Relaxed point defects in Cu4CdSi2S7 (Cc)

Each is one defect in a periodic cell, named by the atoms that it adds and removes. Nearby atoms may have rearranged, and its site needn't be the most stable one. Unless it was free, the lattice is the bulk crystal's, which may come from another functional.

One interstitial S atom (Cd6Cu24S43Si12, charge -1, atomic moments summing to 0.8 μB), loosely relaxed in r2SCAN:
85
Lattice="-0.3697 0 9.6991 8.264 -9.6406 0.0188 8.264 9.6406 0.0188" pbc="T T T"
Cu 8.268 -8.738 0.025
S 2.742 -2.149 0.263
S 11.083 1.103 0.252
S 10.252 -5.734 0.523
Cu 3.396 2.062 0.626
Cu 11.682 -1.054 0.713
Cu 11.789 5.378 0.674
S 6.353 -1.213 0.847
S 14.653 2.012 0.882
S 7.061 5.008 0.897
S 12.626 -4.023 0.994
Cd 7.031 7.461 1.385
Cd 7.253 -5.296 1.521
Cd 6.978 1.17 1.541
S 9.921 -2.268 1.573
S 1.676 0.849 1.583
S 10.137 4.114 1.606
Si 2.209 -1.135 2.044
Si 10.585 2.113 2.037
Si 10.683 -4.229 2.114
S 5.097 -4.134 2.291
S 4.936 2.402 2.265
S 13.295 -0.928 2.358
Si 5.583 4.484 2.449
Si 5.684 -2.129 2.648
Si 13.984 1.055 2.668
S 8.96 1.179 3.076
S 8.929 7.487 3.103
S 8.985 -5.19 3.289
Cu 9.332 -7.477 3.42
Cu 9.277 -1.085 3.393
Cu 9.223 5.179 3.448
S 3.951 -1.05 3.498
S 12.27 2.146 3.546
S 12.175 -4.335 3.875
S 7.359 -8.523 4.003
S 7.283 -2.006 4.041
S 7.181 4.39 4.073
Cu 4.462 -5.291 4.184
Cu 4.448 1.177 4.178
Cu 12.653 -2.109 4.282
Cu 8.089 2.435 4.845
Cu 8.081 8.747 4.856
Cu 8.043 -3.971 4.964
S 10.873 5.356 5.043
S 10.826 -1.002 5.069
S 2.602 2.127 5.111
Cu 3.261 -2.124 5.475
Cu 11.573 1.103 5.531
Cu 11.462 -5.389 5.738
S 6.154 -5.093 5.684
S 14.419 -1.888 5.708
S 6.164 1.283 5.669
Cd 6.9 -7.446 6.22
Cd 6.841 -1.073 6.342
Cd 6.817 5.39 6.326
S 9.776 -3.975 6.439
S 1.52 -0.93 6.37
S 9.809 2.342 6.362
Si 2.055 1.055 6.83
Si 10.36 4.334 6.809
Si 10.355 -1.979 6.874
S 4.772 -2.254 7.178
S 13.132 1.055 7.177
S 4.825 4.107 7.307
Si 5.47 -4.232 7.507
Si 13.744 -0.955 7.491
Si 5.49 2.105 7.504
S 8.75 -7.56 7.876
S 8.76 -1.012 7.931
S 8.809 5.331 7.876
Cu 9.171 -5.22 8.164
S 12.009 -1.963 8.312
S 3.749 1.017 8.349
Cu 9.186 1.271 8.272
Cu 9.127 7.607 8.27
S 12.023 4.304 8.358
S 7.092 -4.293 8.861
S 7.106 1.972 8.882
S 7.107 8.571 8.851
Cu 3.387 4.34 8.954
Cu 4.221 -1.139 9.131
Cu 12.551 2.138 9.135
Cu 8.307 3.821 9.582
Cu 7.901 -2.296 9.713

One interstitial Cu atom (Cd6Cu25S42Si12, charge +1), loosely relaxed in r2SCAN:
85
Lattice="-0.3697 0 9.6991 8.264 -9.6406 0.0188 8.264 9.6406 0.0188" pbc="T T T"
Cu 8.293 -2.357 0.13
S 11.067 -5.378 0.201
S 2.761 -2.143 0.242
S 11.013 1.104 0.251
Cu 11.819 -0.986 0.601
Cu 3.451 2.112 0.654
Cu 11.685 5.342 0.683
S 6.338 -1.264 0.848
S 6.361 5.153 0.834
S 14.62 1.924 0.861
Cd 7.009 -5.378 1.441
Cd 7.037 1.116 1.45
Cd 7.043 7.522 1.439
S 10.106 -2.324 1.528
S 1.706 0.893 1.507
S 9.966 4.121 1.554
Si 10.627 -4.374 1.982
Si 2.218 -1.1 1.991
Si 10.524 2.141 2.021
S 4.978 -4.146 2.341
S 4.983 2.277 2.336
S 13.26 -0.931 2.351
Si 5.582 -2.133 2.644
Cu 8.38 -3.259 2.739
Si 13.933 1.057 2.682
Si 5.704 4.254 2.65
S 9.034 -5.394 3.034
S 8.951 1.12 3.062
S 8.93 7.529 3.079
Cu 9.386 -1.091 3.401
Cu 9.302 5.266 3.407
Cu 9.347 -7.774 3.457
S 12.247 -4.283 3.53
S 3.892 -1.051 3.516
S 12.21 2.148 3.541
S 7.285 -8.515 4.046
S 7.317 4.311 4.03
S 7.181 -1.939 4.074
Cu 4.402 -5.321 4.252
Cu 12.681 -2.076 4.281
Cu 4.424 1.112 4.264
Cu 8.104 2.314 4.872
Cu 8.101 8.77 4.869
Cu 7.945 -3.921 5.121
S 10.843 -1.071 5.136
S 2.58 2.136 5.091
S 10.83 5.349 5.108
Cu 11.49 -5.344 5.506
Cu 3.251 -2.146 5.515
Cu 11.537 1.072 5.531
S 6.133 -5.162 5.708
S 14.444 -1.944 5.7
S 6.18 1.244 5.689
Cd 6.862 -7.517 6.326
Cd 6.878 5.337 6.3
S 9.786 -4.1 6.409
S 1.535 -0.894 6.378
S 9.802 2.312 6.394
Cd 6.848 -1.057 6.511
Si 10.345 -2.116 6.898
Si 2.062 1.095 6.858
Si 10.321 4.308 6.871
S 4.81 4.146 7.139
S 4.781 -2.289 7.194
S 13.081 0.933 7.204
Si 5.461 -4.274 7.529
Si 13.778 -1.05 7.511
Si 5.486 2.164 7.487
S 8.767 -7.519 7.932
S 8.769 5.329 7.934
S 8.814 -1.099 8.009
Cu 9.154 7.597 8.25
Cu 9.115 -5.256 8.253
Cu 9.121 1.198 8.251
S 12.059 -2.16 8.38
S 3.767 1.065 8.351
S 12.017 4.266 8.394
S 7.114 -4.324 8.882
S 7.109 2.101 8.868
S 7.136 8.524 8.865
Cu 4.225 -1.11 9.105
Cu 12.501 2.076 9.131
Cu 4.268 5.305 9.069
Cu 7.898 -8.758 9.706
Cu 7.903 4.089 9.714

One interstitial Cd atom (Cd7Cu24S42Si12, charge +2), loosely relaxed in r2SCAN:
85
Lattice="-0.3697 0 9.6991 8.264 -9.6406 0.0188 8.264 9.6406 0.0188" pbc="T T T"
Cu 8.335 -2.317 0.023
S 11.072 -5.17 0.233
S 2.793 -2.152 0.23
S 11.069 1.085 0.259
Cd 3.617 2.046 0.588
Cu 11.782 -1.041 0.669
Cu 11.712 5.325 0.656
S 6.419 5.159 0.85
S 6.393 -1.273 0.853
S 14.638 1.997 0.875
Cu 9.241 -6.523 0.95
Cd 7.208 1.058 1.417
Cd 7.097 7.537 1.444
Cd 6.88 -5.209 1.455
S 10.012 4.103 1.548
S 10.025 -2.233 1.554
S 1.649 0.778 1.569
Si 2.29 -1.222 2.045
Si 10.573 2.124 2.025
Si 10.58 -4.176 2.08
S 13.315 -0.926 2.345
S 4.921 -4.091 2.389
S 5.199 2.284 2.464
Si 5.704 -2.139 2.679
Si 13.97 1.062 2.684
Si 5.762 4.337 2.692
S 8.973 -5.285 3.015
S 9.016 1.126 3.105
S 8.968 7.471 3.105
Cu 9.314 -7.558 3.369
Cu 9.35 -1.136 3.424
Cu 9.373 5.215 3.414
S 3.97 -1.057 3.536
S 12.256 2.145 3.546
S 12.26 -4.249 3.562
S 7.339 -8.521 4.031
S 7.36 -2.1 4.014
S 7.359 4.379 4.07
Cu 4.428 -5.35 4.283
Cu 12.705 -2.039 4.279
Cu 4.468 1.082 4.316
Cu 8.079 -4.069 4.927
Cu 8.162 2.367 4.866
Cu 8.091 8.753 4.862
S 2.61 2.154 5.028
S 10.866 -1.057 5.116
S 10.871 5.351 5.121
Cu 11.518 -5.33 5.531
Cu 3.288 -2.146 5.525
Cu 11.559 1.09 5.541
S 6.2 -5.191 5.68
S 14.453 -1.938 5.709
S 6.28 1.24 5.653
Cd 6.876 -7.542 6.312
Cd 6.932 -1.132 6.317
S 1.54 -0.918 6.348
Cd 6.905 5.371 6.346
S 9.811 -4.102 6.405
S 9.829 2.323 6.413
Si 2.1 1.061 6.754
Si 10.374 -2.104 6.877
Si 10.366 4.311 6.881
S 4.842 4.12 7.149
S 4.856 -2.299 7.157
S 13.105 0.942 7.21
Si 5.608 2.161 7.431
Si 5.511 -4.289 7.481
Si 13.792 -1.04 7.518
S 8.847 -7.541 7.906
S 8.82 -1.095 7.948
S 8.817 5.35 7.937
S 3.897 0.916 8.138
Cu 9.099 -5.265 8.26
Cu 9.182 1.178 8.265
Cu 9.167 7.616 8.251
S 12.079 -2.142 8.392
S 12.069 4.271 8.385
S 7.133 -4.305 8.876
S 7.174 2.121 8.861
S 7.162 8.549 8.871
Cu 4.393 5.365 9.026
Cu 4.303 -1.223 9.11
Cu 12.53 2.087 9.127
Cu 7.868 -8.684 9.681
Cu 7.964 4.11 9.706

One interstitial Cd atom (Cd7Cu24S42Si12, charge +1, atomic moments summing to 0.6 μB), loosely relaxed in r2SCAN:
85
Lattice="-0.3697 0 9.6991 8.264 -9.6406 0.0188 8.264 9.6406 0.0188" pbc="T T T"
Cu 8.317 -2.329 0.031
S 11.119 -5.112 0.246
S 2.793 -2.169 0.231
S 11.022 1.064 0.262
Cd 3.565 2.073 0.578
Cu 11.775 -1.051 0.684
Cu 11.745 5.322 0.663
S 14.524 1.938 0.843
S 6.451 5.163 0.846
S 6.385 -1.281 0.864
Cu 9.279 -6.49 0.981
Cd 7.196 1.041 1.422
Cd 7.099 7.56 1.432
Cd 6.977 -5.317 1.45
S 10.012 -2.23 1.562
S 1.627 0.802 1.572
S 10.033 4.102 1.553
Si 2.295 -1.205 2.043
Si 10.563 2.115 2.031
Si 10.582 -4.169 2.106
S 4.994 -4.138 2.364
S 13.296 -0.958 2.366
S 5.193 2.286 2.436
Si 5.718 -2.169 2.693
Si 13.933 1.044 2.665
Si 5.774 4.33 2.681
S 9.023 -5.22 3.13
S 9.003 1.124 3.111
S 8.967 7.455 3.092
Cu 9.305 -7.527 3.382
Cu 9.353 -1.134 3.428
Cu 9.372 5.208 3.415
S 4.007 -1.093 3.548
S 12.289 -4.263 3.567
S 12.235 2.133 3.56
S 7.322 -8.527 3.999
S 7.371 -2.087 4.028
S 7.362 4.364 4.073
Cu 4.436 -5.346 4.267
Cu 12.709 -2.065 4.297
Cu 4.473 1.062 4.281
Cu 8.097 8.753 4.83
Cu 8.155 2.354 4.873
Cu 8.101 -4.033 4.971
S 2.634 2.145 5.003
S 10.869 -1.072 5.122
S 10.873 5.344 5.115
Cu 11.524 -5.335 5.53
Cu 3.293 -2.148 5.512
Cu 11.543 1.077 5.539
S 6.207 -5.17 5.667
S 14.464 -1.932 5.714
S 6.267 1.238 5.651
Cd 6.889 -7.532 6.277
Cd 6.921 -1.137 6.325
S 1.539 -0.928 6.331
Cd 6.897 5.369 6.341
S 9.836 -4.104 6.446
S 9.818 2.318 6.422
Si 2.079 1.063 6.72
Si 10.382 -2.107 6.891
Si 10.36 4.31 6.875
S 4.838 -2.284 7.154
S 13.107 0.957 7.193
S 4.839 4.12 7.16
Si 5.592 2.153 7.434
Si 5.518 -4.268 7.468
Si 13.804 -1.02 7.519
S 8.85 -7.532 7.857
S 8.811 5.352 7.93
S 8.814 -1.109 7.954
S 3.878 0.921 8.136
Cu 9.107 -5.268 8.292
Cu 9.144 1.164 8.261
Cu 9.169 7.622 8.252
S 12.09 -2.11 8.397
S 12.058 4.292 8.361
S 7.119 -4.301 8.857
S 7.155 2.123 8.871
S 7.174 8.589 8.869
Cu 4.42 5.398 9.032
Cu 4.293 -1.219 9.119
Cu 12.445 2.104 9.087
Cu 7.865 -8.619 9.69
Cu 7.991 4.102 9.71

One interstitial Si atom (Cd6Cu24S42Si13, charge +2), loosely relaxed in r2SCAN:
85
Lattice="-0.3697 0 9.6991 8.264 -9.6406 0.0188 8.264 9.6406 0.0188" pbc="T T T"
Cu 8.086 -8.825 0.101
S 11.116 -5.21 0.238
S 2.769 -2.146 0.23
S 10.992 1.089 0.266
Si 9.227 -6.698 0.379
Cu 11.721 -1.028 0.692
Cu 11.686 5.34 0.668
Cu 3.289 2.248 0.782
S 6.374 5.17 0.84
S 6.343 -1.25 0.854
S 14.503 1.977 0.889
Cd 7.055 1.111 1.448
Cd 6.951 -5.266 1.526
S 9.974 -2.263 1.533
Cd 7.043 7.531 1.477
S 1.677 0.815 1.559
S 9.969 4.126 1.555
Si 2.299 -1.21 2.041
Si 10.494 2.134 2.029
Si 10.531 -4.193 2.107
S 4.974 2.305 2.317
S 4.936 -4.11 2.364
S 13.256 -0.932 2.362
Si 5.682 -2.142 2.671
Si 13.888 1.058 2.712
Si 5.682 4.292 2.651
S 8.963 -5.246 3.12
S 8.942 1.099 3.082
S 8.95 7.516 3.094
Cu 9.3 -7.519 3.353
Cu 9.333 -1.157 3.415
Cu 9.297 5.25 3.413
S 12.23 -4.241 3.548
S 3.955 -1.057 3.538
S 12.184 2.152 3.567
S 7.306 -8.509 4.015
S 7.322 -2.072 4.026
S 7.297 4.316 4.021
Cu 4.419 1.144 4.243
Cu 12.694 -2.047 4.301
Cu 12.661 4.316 4.289
Cu 8.064 -4.035 4.937
Cu 8.117 2.322 4.869
Cu 8.103 8.78 4.866
S 2.568 2.162 5.049
S 10.844 -1.062 5.115
S 10.823 5.362 5.107
Cu 11.506 -5.333 5.509
Cu 3.254 -2.14 5.518
Cu 11.519 1.076 5.551
S 6.16 -5.12 5.686
S 14.454 -1.918 5.709
S 6.168 1.281 5.675
Cd 6.744 -7.492 6.246
Cd 6.862 -1.081 6.312
Cd 6.888 5.353 6.288
S 9.813 -4.07 6.391
S 1.533 -0.884 6.378
S 9.794 2.329 6.405
Si 2.169 1.071 6.8
Si 10.331 -2.068 6.888
Si 10.314 4.322 6.871
S 4.815 4.159 7.134
S 4.79 -2.245 7.182
S 13.062 0.942 7.23
Si 5.449 -4.235 7.489
Si 13.754 -1.043 7.515
Si 5.508 2.178 7.488
S 8.786 -7.522 7.823
S 8.764 -1.066 7.939
S 8.762 5.349 7.932
Cu 9.05 -5.177 8.184
Cu 9.158 7.604 8.246
Cu 9.118 1.209 8.257
S 12.029 -2.113 8.401
S 3.769 1.093 8.363
S 12.016 4.301 8.375
S 7.066 -4.276 8.891
S 7.112 2.122 8.874
S 7.124 8.494 8.87
Cu 4.365 5.387 9.005
Cu 4.233 -1.1 9.116
Cu 12.434 2.115 9.116
Cu 7.897 -2.285 9.714
Cu 7.916 4.101 9.714

One interstitial Si atom (Cd6Cu24S42Si13, charge +1, atomic moments summing to 0.6 μB), loosely relaxed in r2SCAN:
85
Lattice="-0.3697 0 9.6991 8.264 -9.6406 0.0188 8.264 9.6406 0.0188" pbc="T T T"
Cu 8.242 -2.24 0.04
Cu 8.139 -8.856 0.161
S 11.153 -5.077 0.242
S 2.769 -2.21 0.266
S 10.992 1.086 0.257
Si 9.317 -6.703 0.352
Cu 11.705 -1.035 0.69
Cu 3.312 2.241 0.678
Cu 11.743 5.289 0.677
S 6.313 -1.224 0.864
S 14.497 1.933 0.885
S 6.405 5.18 0.858
Cd 7.095 -5.324 1.423
Cd 7.006 1.137 1.469
S 9.991 4.107 1.543
Cd 7.05 7.553 1.499
S 9.95 -2.22 1.568
S 1.729 0.709 1.582
Si 10.497 2.119 2.023
Si 10.524 -4.164 2.107
Si 2.255 -1.291 2.092
S 5.042 -4.164 2.314
S 4.929 2.324 2.303
S 13.237 -0.95 2.367
Si 5.689 -2.169 2.673
Si 13.884 1.041 2.702
Si 5.663 4.294 2.651
S 8.919 1.125 3.072
S 9.008 -5.252 3.157
S 8.917 7.404 3.151
Cu 9.325 -7.564 3.309
Cu 9.313 -1.11 3.427
Cu 9.292 5.142 3.418
S 3.957 -1.11 3.549
S 12.233 -4.221 3.554
S 12.181 2.143 3.558
S 7.303 -8.519 4.003
S 7.321 -2.067 4.039
S 7.263 4.297 4.041
Cu 4.412 -5.326 4.211
Cu 4.415 1.131 4.227
Cu 12.688 -2.044 4.303
Cu 8.068 -4.05 4.931
Cu 8.098 2.312 4.871
Cu 8.079 8.759 4.866
S 10.839 -1.045 5.116
S 2.567 2.154 5.055
S 10.83 5.326 5.091
Cu 11.498 -5.333 5.518
Cu 3.203 -2.168 5.505
Cu 11.513 1.084 5.554
S 6.139 -5.096 5.666
S 14.433 -1.915 5.725
S 6.151 1.278 5.687
Cd 6.771 -7.46 6.227
Cd 6.84 -1.088 6.325
Cd 6.874 5.362 6.298
S 9.814 -4.051 6.398
S 1.505 -0.872 6.388
S 9.778 2.322 6.408
Si 2.131 1.092 6.813
Si 10.326 -2.055 6.889
Si 10.319 4.311 6.866
S 4.738 -2.214 7.159
S 13.073 0.97 7.213
S 4.805 4.172 7.151
Si 5.433 -4.191 7.466
Si 13.764 -1.01 7.528
Si 5.491 2.186 7.496
S 8.771 -7.464 7.831
S 8.756 -1.051 7.935
S 8.766 5.347 7.919
Cu 9.094 -5.106 8.238
Cu 9.105 1.22 8.264
Cu 9.166 7.607 8.266
S 12.034 -2.075 8.389
S 3.751 1.104 8.369
S 12.022 4.298 8.354
S 7.047 -4.187 8.827
S 7.096 2.124 8.885
S 7.129 8.497 8.881
Cu 4.421 5.443 9.018
Cu 4.195 -1.092 9.117
Cu 12.439 2.119 9.11
Cu 7.932 4.107 9.707

S in place of one Cu atom (Cd6Cu23S43Si12, charge +1), loosely relaxed in r2SCAN:
84
Lattice="-0.3697 0 9.6991 8.264 -9.6406 0.0188 8.264 9.6406 0.0188" pbc="T T T"
S 11.034 -5.347 0.227
S 2.733 -2.131 0.21
S 10.963 1.048 0.276
Cu 3.69 2.235 0.496
Cu 11.704 -1.073 0.669
Cu 11.673 5.345 0.653
S 6.36 -1.308 0.828
S 6.38 5.248 0.83
S 14.333 2.042 0.924
S 8.571 -8.42 1.103
Cd 7.053 -5.327 1.438
Cd 7.088 1.053 1.396
Cd 7.071 7.681 1.369
S 9.986 -2.332 1.548
S 9.955 4.109 1.539
S 2.24 0.89 1.697
Si 10.52 -4.328 2.008
Si 10.48 2.121 2.04
Si 2.354 -1.26 2.079
S 4.979 -4.171 2.315
S 5.098 2.322 2.295
S 13.233 -0.932 2.362
Si 5.714 -2.214 2.649
Si 5.727 4.323 2.629
Si 13.818 1.075 2.718
S 8.945 -5.33 3.073
S 8.926 1.084 3.081
S 8.939 7.544 3.07
Cu 9.18 -7.726 3.266
Cu 9.312 -1.188 3.4
Cu 9.302 5.267 3.395
S 12.214 -4.295 3.497
S 4.021 -1.129 3.554
S 12.12 2.138 3.61
S 7.323 -2.122 4.025
S 7.314 4.35 4.04
S 7.2 -8.518 4.106
Cu 4.412 -5.332 4.25
Cu 12.632 -2.113 4.243
Cu 4.421 1.138 4.196
Cu 8.062 -4.111 4.874
Cu 8.101 2.336 4.852
Cu 8.049 8.768 4.87
S 2.54 2.133 4.961
S 10.811 -1.1 5.105
S 10.833 5.35 5.092
Cu 11.487 -5.369 5.473
Cu 3.277 -2.161 5.533
Cu 11.439 1.043 5.549
S 6.17 1.261 5.634
S 6.161 -5.202 5.685
S 14.389 -1.959 5.659
Cd 6.855 -1.102 6.293
S 1.534 -0.914 6.339
Cd 6.838 5.349 6.317
Cd 6.833 -7.546 6.439
S 9.789 -4.117 6.365
S 9.752 2.333 6.411
Si 2.047 1.092 6.762
Si 10.31 -2.13 6.875
Si 10.299 4.33 6.859
S 4.773 4.135 7.138
S 4.821 -2.307 7.184
S 13.01 0.902 7.167
Si 5.497 2.16 7.442
Si 5.497 -4.299 7.494
Si 13.723 -1.089 7.49
S 8.841 -7.53 7.872
S 8.749 -1.104 7.931
S 8.748 5.353 7.93
Cu 9.16 -5.304 8.183
Cu 9.059 7.635 8.237
S 3.783 1.035 8.261
Cu 9.11 1.177 8.26
S 11.999 -2.164 8.37
S 12.001 4.286 8.359
S 7.145 -4.372 8.849
S 7.102 2.123 8.84
S 7.064 8.605 8.793
Cu 12.366 2.06 9.042
Cu 4.239 -1.149 9.095
Cu 4.261 5.31 9.088
Cu 7.935 -2.366 9.712
Cu 7.875 4.105 9.715

Cu in place of one S atom (Cd6Cu25S41Si12, charge +1), relaxed in r2SCAN:
84
Lattice="-0.3697 0 9.6991 8.264 -9.6406 0.0188 8.264 9.6406 0.0188" pbc="T T T"
Cu 8.277 -8.793 0.02
Cu 8.273 4.078 0.057
S 2.759 -2.162 0.247
S 11.057 1.085 0.179
S 11.03 -5.411 0.289
Cu 11.709 -1.065 0.646
Cu 3.401 2.061 0.742
Cu 11.686 5.336 0.71
S 6.347 -1.311 0.851
S 14.648 1.927 0.864
S 6.351 5.121 0.904
Cd 7.111 1.029 1.373
Cd 7.049 -5.349 1.462
S 9.97 -2.339 1.501
Cd 7.024 7.532 1.467
S 1.671 0.818 1.579
S 9.964 4.077 1.595
Si 10.486 -4.328 2.017
Si 2.203 -1.188 2.027
Si 10.564 2.077 1.97
S 13.24 -0.94 2.349
S 5.047 2.188 2.346
S 5.006 -4.159 2.35
Si 5.684 -2.172 2.677
Si 13.958 1.038 2.672
Si 5.606 4.226 2.671
S 9.018 0.984 2.988
S 8.941 -5.334 3.107
S 8.913 7.397 3.104
Cu 9.355 -7.624 3.45
Cu 9.283 -1.339 3.417
S 12.189 -4.293 3.541
S 3.9 -1.155 3.537
S 12.23 2.141 3.512
Cu 9.236 5.045 3.543
S 7.308 -8.555 4.041
Cu 4.14 1.047 4.047
S 7.233 -2.026 4.143
S 7.12 4.121 4.22
Cu 4.419 -5.326 4.265
Cu 12.67 -2.085 4.281
Cu 8.632 2.471 4.608
Cu 8.085 -4.049 4.865
Cu 8.092 8.716 4.852
S 10.816 -1.097 5.088
S 10.836 5.335 5.139
S 2.593 2.172 5.16
Cu 6.149 2.118 5.252
Cu 11.549 1.034 5.484
Cu 11.535 -5.286 5.582
Cu 3.283 -2.182 5.606
S 6.177 -5.152 5.688
S 14.422 -1.951 5.71
Cd 6.643 -0.406 6.094
Cd 6.873 -7.508 6.307
S 9.768 -4.109 6.42
S 1.53 -0.909 6.37
S 9.861 2.301 6.445
Cd 6.844 5.412 6.467
Si 10.247 -2.097 6.858
Si 2.063 1.065 6.899
Si 10.375 4.31 6.923
S 4.925 -2.186 7.153
S 13.082 0.927 7.176
S 4.789 4.161 7.245
Si 5.539 -4.198 7.484
Si 13.736 -1.06 7.527
Si 5.474 2.127 7.451
S 8.612 -1.075 7.795
S 8.767 -7.543 7.947
S 8.804 5.313 7.982
Cu 9.067 1.134 8.246
Cu 9.126 -5.271 8.275
Cu 9.156 7.603 8.253
S 11.987 -2.147 8.364
S 3.761 1.045 8.386
S 12.075 4.318 8.389
S 7.103 2.124 8.844
S 7.125 -4.339 8.893
S 7.11 8.487 8.875
Cu 4.236 -1.145 9.099
Cu 12.552 2.103 9.106
Cu 12.472 -4.284 9.174
Cu 7.924 -2.312 9.63

Cu in place of one S atom (Cd6Cu25S41Si12, charge -1), loosely relaxed in r2SCAN:
84
Lattice="-0.3697 0 9.6991 8.264 -9.6406 0.0188 8.264 9.6406 0.0188" pbc="T T T"
S 2.741 -2.128 0.207
S 11.066 1.074 0.191
S 11.053 -5.403 0.49
Cu 11.669 5.359 0.64
Cu 11.708 -1.065 0.689
S 6.339 -1.183 0.846
S 14.666 1.935 0.828
S 6.317 4.938 0.77
Cd 6.906 1.244 1.446
S 9.973 4.062 1.438
Cd 6.983 -5.324 1.466
S 9.917 -2.262 1.506
S 1.832 0.912 1.501
Cd 6.928 7.245 1.502
Cu 3.551 2.419 1.76
Si 2.238 -1.11 1.99
Si 10.522 2.084 1.962
Si 10.476 -4.19 2.171
S 4.946 -4.096 2.315
Si 5.971 3.379 2.305
S 13.272 -0.935 2.356
Si 5.675 -2.124 2.64
Si 13.974 1.047 2.636
S 9.008 1.04 3.005
S 8.936 7.495 3.038
S 8.846 -5.276 3.104
Cu 9.329 -7.522 3.3
Cu 9.341 5.176 3.318
Cu 9.3 -1.192 3.407
S 3.94 -1.026 3.492
S 12.252 2.156 3.47
S 11.899 -3.935 3.733
Cu 4.249 3.598 3.691
S 7.338 4.205 3.875
S 7.343 -8.534 3.988
S 7.286 -2.121 4.029
Cu 4.367 1.207 4.004
Cu 4.422 -5.328 4.226
Cu 12.635 -1.825 4.374
Cu 8.23 2.332 4.783
Cu 8.079 8.731 4.834
Cu 8.051 -4.107 4.951
S 10.844 5.364 5.048
S 2.506 2.157 5.08
S 10.724 -0.985 5.187
Cu 3.251 -2.127 5.496
Cu 11.606 1.118 5.482
S 6.149 1.296 5.485
Cu 11.289 -5.283 5.661
S 6.15 -5.209 5.695
S 14.434 -1.965 5.722
Cd 6.814 5.215 6.109
Cd 6.925 -7.562 6.291
Cd 6.841 -1.026 6.275
S 1.507 -0.9 6.366
S 9.852 2.322 6.357
S 9.653 -4.071 6.58
Si 10.326 4.326 6.813
Si 10.282 -2.082 6.932
Si 2.097 1.075 6.863
S 4.762 4.135 7.129
S 4.822 -2.299 7.154
S 13.124 0.902 7.178
Si 5.477 2.137 7.347
Si 5.487 -4.289 7.5
Si 13.77 -1.097 7.549
S 8.722 5.33 7.801
S 8.793 -7.554 7.956
S 8.708 -1.053 7.955
S 3.814 1.018 8.241
Cu 9.157 1.201 8.202
Cu 9.084 7.581 8.245
S 12.017 -2.179 8.406
S 12.012 4.28 8.353
Cu 9.181 -5.325 8.47
S 7.094 2.045 8.701
S 7.094 -4.329 8.899
S 7.083 8.464 8.968
Cu 4.237 -1.136 9.078
Cu 12.543 2.086 9.083
Cu 4.167 5.266 9.111
Cu 7.895 4.076 9.557
Cu 7.969 -8.802 9.716
Cu 7.853 -2.304 9.707

Cu in place of one S atom (Cd6Cu25S41Si12, charge -3), loosely relaxed in r2SCAN:
84
Lattice="-0.3697 0 9.6991 8.264 -9.6406 0.0188 8.264 9.6406 0.0188" pbc="T T T"
Cu 8.288 -8.775 0.106
S 2.751 -2.133 0.198
S 11.014 1.072 0.171
S 11.038 -5.361 0.325
Cu 11.698 -1.044 0.707
S 6.302 5.108 0.69
Cu 11.665 5.365 0.689
S 6.313 -1.233 0.827
S 14.616 1.938 0.877
Cu 3.52 2.191 0.915
Cd 7.001 1.211 1.339
Cd 7.053 -5.335 1.472
S 9.933 -2.303 1.531
S 9.931 4.092 1.495
Cd 7.055 7.393 1.533
S 1.758 0.913 1.591
Si 10.516 2.097 1.934
Si 10.481 -4.285 2.046
Si 2.307 -1.09 1.99
S 4.984 -4.177 2.307
S 13.259 -0.953 2.371
Si 5.715 -2.192 2.628
Si 5.692 4.44 2.62
Si 13.944 1.03 2.679
S 5.18 2.369 2.71
S 8.963 1.109 2.991
S 8.937 -5.361 3.098
S 9.03 7.578 3.084
Cu 9.255 -1.159 3.403
Cu 9.372 5.217 3.388
Cu 9.339 -7.625 3.474
S 12.139 -4.224 3.507
S 3.987 -1.085 3.47
S 12.219 2.145 3.482
S 7.134 5.253 3.862
S 7.305 -8.575 4.035
S 7.307 -2.24 3.985
Cu 4.423 -5.329 4.246
Cu 12.712 -2.019 4.38
Cu 8.044 -4.173 4.919
Cu 6.069 1.886 4.919
Cu 8.419 1.911 5.046
Cu 8.027 8.689 4.963
S 10.806 -1.071 5.097
S 10.882 5.394 5.122
S 2.499 2.094 5.21
Cu 4.226 0.49 5.369
Cu 11.494 -5.335 5.539
Cu 11.676 1.02 5.453
Cu 3.326 -2.037 5.589
S 6.139 -5.197 5.724
S 14.447 -2.079 5.825
Cd 6.933 -0.314 5.831
Cd 7.11 3.98 6.047
Cd 6.894 -7.534 6.302
S 9.757 -4.1 6.415
S 1.499 -0.909 6.452
S 10.076 2.285 6.492
Si 10.264 -2.086 6.881
Si 10.388 4.331 6.891
Si 2.016 1.087 7.023
S 5.002 -2.199 7.119
Si 5.276 2.189 7.075
S 13.139 0.919 7.213
S 4.725 4.302 7.208
Si 5.513 -4.192 7.513
Si 13.789 -1.091 7.525
S 8.649 -1.116 7.831
S 8.691 5.243 7.778
S 8.682 -7.512 8.026
Cu 8.996 1.156 8.163
Cu 9.149 -5.248 8.301
Cu 9.035 7.489 8.26
S 11.971 -2.062 8.39
S 12.064 4.328 8.406
S 3.642 1.123 8.502
S 6.947 2.009 8.688
S 7.126 -4.318 8.908
Cu 4.22 -1.098 9.008
S 7.103 8.516 8.966
Cu 12.387 -4.219 9.069
Cu 12.511 2.086 9.111
Cu 7.877 3.947 9.568
Cu 7.88 -2.263 9.675
